Relaxed structures: P63/mmc Zn(0001) on I41/amd ThSiO4(100)

15 cells of Zn(0001) on 2 of ThSiO4(100), with [2-750] along [01-1]; the film is strained by +4.4% and −3.6% in the plane and −1.1% along its normal. The learned potential PET-MAD placed the film on the substrate, for up to three pairs of terminations. DFT then relaxed up to 6 Å on each side of the interface, with the rest of the substrate held and the rest of the film rigid, and the same atoms of each slab alone.

The interface (O96Si24Th24Zn75), relaxed in r2SCAN+rVV10:
219
Lattice="6.3307 7.1245 0 -6.3307 7.1245 0 0 0 44.8" pbc="T T F"
O -1.147 3.557 6.575
O -0.444 7.122 6.572
O 5.887 7.122 6.572
O -1.147 10.681 6.575
O 1.098 2.316 7.67
Si 0.012 3.557 7.686
O 1.096 4.799 7.667
O -2.683 5.877 7.668
O 3.648 5.877 7.668
Si -1.599 7.12 7.687
Si 4.732 7.12 7.687
O -2.684 8.361 7.673
O 3.647 8.361 7.673
O 1.098 9.44 7.67
Si 0.012 10.681 7.686
O 1.096 11.924 7.667
Th -3.05 3.557 7.768
Th -4.869 7.118 7.769
Th 1.461 7.118 7.769
Th -3.05 10.682 7.768
O -0.971 3.561 9.043
O -0.61 7.122 9.04
O 5.721 7.122 9.04
O -0.971 10.685 9.043
O 2.652 3.563 10.023
O -4.236 7.12 10.024
O 2.095 7.12 10.024
O 2.652 10.688 10.023
O 0.554 2.298 11.293
Th -1.565 3.557 11.295
Si 1.593 3.56 11.279
O 0.553 4.82 11.296
O -2.135 5.859 11.294
O 4.195 5.859 11.294
Si -3.176 7.119 11.278
Th -0.019 7.122 11.294
Si 3.154 7.119 11.278
Th 6.312 7.122 11.294
O -2.136 8.381 11.293
O 4.195 8.381 11.293
O 0.554 9.422 11.293
Th -1.565 10.682 11.295
Si 1.593 10.684 11.279
O 0.553 11.945 11.296
O 2.627 3.562 12.544
O -4.21 7.124 12.544
O 2.121 7.125 12.544
O 2.627 10.687 12.544
O -1.044 3.562 13.585
O -0.539 7.124 13.585
O 5.792 7.125 13.585
O -1.044 10.687 13.585
O 1.044 2.302 14.846
Th -3.165 3.562 14.846
Si 0 3.562 14.846
Th 3.165 3.562 14.846
O 1.044 4.823 14.846
O -2.627 5.864 14.846
O 3.704 5.864 14.846
Th -4.748 7.124 14.846
Si -1.583 7.124 14.846
Th 1.583 7.124 14.846
Si 4.748 7.125 14.846
O -2.627 8.385 14.846
O 3.704 8.385 14.846
O 1.044 9.426 14.846
Si 0 10.687 14.846
O 1.044 11.947 14.846
O -1.044 3.562 16.107
O -0.539 7.124 16.107
O 5.792 7.125 16.107
O -1.044 10.687 16.107
O 2.627 3.562 17.148
O -4.21 7.124 17.148
O 2.121 7.125 17.148
O 2.627 10.687 17.148
Th 0 0 18.408
O 0.539 2.302 18.408
Th -1.583 3.562 18.408
Si 1.583 3.562 18.408
O 0.539 4.823 18.408
O -2.121 5.864 18.408
O 4.209 5.864 18.408
Si -3.165 7.125 18.408
Th 0 7.125 18.408
Si 3.165 7.125 18.408
O -2.121 8.385 18.408
O 4.21 8.385 18.408
O 0.539 9.426 18.408
Th -1.583 10.687 18.408
Si 1.583 10.687 18.408
O 0.539 11.947 18.408
O 2.627 3.562 19.669
O -4.21 7.124 19.669
O 2.121 7.125 19.669
O 2.627 10.687 19.669
O -1.044 3.562 20.71
O -0.539 7.124 20.71
O 5.792 7.125 20.71
O -1.044 10.687 20.71
O 1.034 2.3 21.968
Si -0.011 3.558 21.981
Th 3.163 3.56 21.956
O 1.03 4.821 21.984
O -2.609 5.863 21.983
O 3.718 5.865 21.984
Th -4.738 7.124 21.954
Si -1.567 7.126 21.99
Th 1.585 7.125 21.956
Si 4.759 7.127 21.981
O -2.613 8.385 21.968
O 3.714 8.385 21.969
O 1.03 9.425 21.967
Si -0.015 10.683 21.99
Th 3.155 10.685 21.953
O 1.026 11.947 21.983
O -1.069 3.546 23.237
O 5.818 7.138 23.238
O -0.517 7.138 23.253
O -1.066 10.67 23.253
O 2.604 3.526 24.225
O -4.165 7.14 24.22
O 2.144 7.155 24.227
O 2.582 10.666 24.218
O 0.472 4.82 25.433
O 4.276 5.859 25.434
O 0.491 2.311 25.519
Th -1.655 3.56 25.52
Si 1.535 3.574 25.471
O -2.049 5.877 25.496
Th -6.258 7.119 25.523
Si -3.128 7.107 25.496
Si 3.213 7.105 25.473
O 4.257 8.368 25.522
Si 1.545 10.697 25.493
O 0.466 11.927 25.496
Th 0.093 7.124 25.561
O -2.086 8.373 25.554
O 0.503 9.43 25.552
Th -1.676 10.679 25.561
O 2.579 3.655 26.695
O -4.236 7.038 26.668
O 2.169 7.02 26.695
O 2.654 10.762 26.664
Zn -3.351 4.108 28.695
Zn 1.781 4.107 28.715
Zn -4.552 6.528 28.697
Zn 2.959 6.535 28.705
Zn -0.784 4.101 29.015
Zn 5.535 6.541 29.014
Zn -0.792 8.878 29.003
Zn 0.496 1.773 29.087
Zn -2.059 6.464 29.101
Zn -3.309 8.892 29.132
Zn 1.729 8.907 29.131
Zn 4.255 8.858 29.077
Zn 0.478 11.304 29.106
Zn 0.461 6.47 29.155
Zn -2.048 11.31 29.164
Zn -2.071 3.429 31.343
Zn 0.484 3.432 31.345
Zn 2.992 3.442 31.337
Zn -3.345 5.792 31.342
Zn 1.768 5.796 31.33
Zn 1.758 10.573 31.348
Zn 0.482 12.941 31.348
Zn -0.79 1.057 31.351
Zn -0.796 5.766 31.366
Zn 4.275 5.824 31.353
Zn -4.584 8.153 31.371
Zn -2.052 8.155 31.375
Zn 0.477 8.166 31.38
Zn 3.004 8.162 31.375
Zn -0.782 10.544 31.386
Zn 0.477 1.801 33.6
Zn -3.321 4.176 33.6
Zn -0.789 4.176 33.6
Zn 1.743 4.176 33.6
Zn -4.587 6.551 33.6
Zn -2.055 6.551 33.6
Zn 0.477 6.551 33.6
Zn 3.009 6.551 33.6
Zn 5.542 6.551 33.6
Zn -3.321 8.926 33.6
Zn -0.789 8.926 33.6
Zn 1.743 8.926 33.6
Zn 4.276 8.926 33.6
Zn -2.055 11.301 33.6
Zn 0.477 11.301 33.6
Zn -0.792 1.054 35.884
Zn -2.058 3.428 35.884
Zn 0.474 3.429 35.884
Zn 3.006 3.428 35.884
Zn -3.324 5.803 35.884
Zn -0.792 5.803 35.884
Zn 1.74 5.803 35.884
Zn 4.272 5.803 35.884
Zn -4.591 8.178 35.884
Zn -2.058 8.178 35.884
Zn 0.474 8.178 35.884
Zn 3.006 8.178 35.884
Zn -0.792 10.553 35.884
Zn 1.74 10.553 35.884
Zn 0.474 12.928 35.884
Zn 0.467 1.807 38.25
Zn -3.331 4.182 38.25
Zn -0.799 4.182 38.25
Zn 1.733 4.182 38.25
Zn -4.598 6.557 38.25
Zn -2.065 6.557 38.25
Zn 0.467 6.557 38.25
Zn 2.999 6.557 38.25
Zn 5.532 6.557 38.25
Zn -3.331 8.932 38.25
Zn -0.799 8.932 38.25
Zn 1.733 8.932 38.25
Zn 4.265 8.932 38.25
Zn -2.065 11.307 38.25
Zn 0.467 11.307 38.25

The strained slab of P63/mmc Zn(0001) alone (Zn75), relaxed in r2SCAN+rVV10:
75
Lattice="6.3307 7.1245 0 -6.3307 7.1245 0 0 0 22.4" pbc="T T F"
Zn 0.485 1.716 6.635
Zn -3.313 4.091 6.636
Zn -0.781 4.09 6.636
Zn 1.751 4.091 6.636
Zn -4.579 6.465 6.635
Zn -2.047 6.466 6.636
Zn 0.485 6.466 6.636
Zn 3.017 6.465 6.635
Zn 5.55 6.466 6.636
Zn -3.313 8.84 6.636
Zn -0.781 8.84 6.635
Zn 1.751 8.84 6.636
Zn 4.284 8.841 6.635
Zn -2.047 11.215 6.636
Zn 0.485 11.215 6.635
Zn -0.781 0.999 8.96
Zn -2.047 3.374 8.961
Zn 0.485 3.374 8.961
Zn -3.313 5.75 8.961
Zn -0.781 5.749 8.96
Zn 1.751 5.75 8.962
Zn 4.284 5.749 8.961
Zn -4.579 8.124 8.961
Zn -2.047 8.124 8.961
Zn 0.485 8.124 8.961
Zn 3.018 8.124 8.96
Zn -3.313 10.499 8.96
Zn -0.781 10.498 8.961
Zn 1.751 10.499 8.96
Zn 0.485 12.874 8.961
Zn 0.486 1.748 11.197
Zn -3.313 4.123 11.197
Zn -0.78 4.123 11.197
Zn 1.752 4.123 11.197
Zn -4.579 6.498 11.197
Zn -2.047 6.498 11.197
Zn 0.486 6.498 11.197
Zn 3.018 6.498 11.197
Zn 5.55 6.498 11.197
Zn -3.313 8.872 11.197
Zn -0.78 8.872 11.197
Zn 1.752 8.872 11.197
Zn 4.284 8.873 11.197
Zn -2.047 11.247 11.197
Zn 0.486 11.247 11.197
Zn -0.784 1 13.481
Zn -2.05 3.375 13.481
Zn 0.482 3.375 13.481
Zn -3.316 5.75 13.481
Zn -0.784 5.75 13.481
Zn 1.749 5.75 13.481
Zn 4.281 5.75 13.481
Zn -4.582 8.125 13.481
Zn -2.05 8.125 13.481
Zn 0.482 8.125 13.481
Zn 3.015 8.125 13.481
Zn -3.316 10.5 13.481
Zn -0.784 10.5 13.481
Zn 1.749 10.5 13.481
Zn 0.482 12.875 13.481
Zn 0.476 1.754 15.847
Zn -3.323 4.129 15.847
Zn -0.791 4.129 15.847
Zn 1.742 4.129 15.847
Zn -4.589 6.504 15.847
Zn -2.057 6.504 15.847
Zn 0.476 6.504 15.847
Zn 3.008 6.504 15.847
Zn 5.54 6.504 15.847
Zn -3.323 8.878 15.847
Zn -0.791 8.878 15.847
Zn 1.742 8.878 15.847
Zn 4.274 8.878 15.847
Zn -2.057 11.253 15.847
Zn 0.476 11.253 15.847
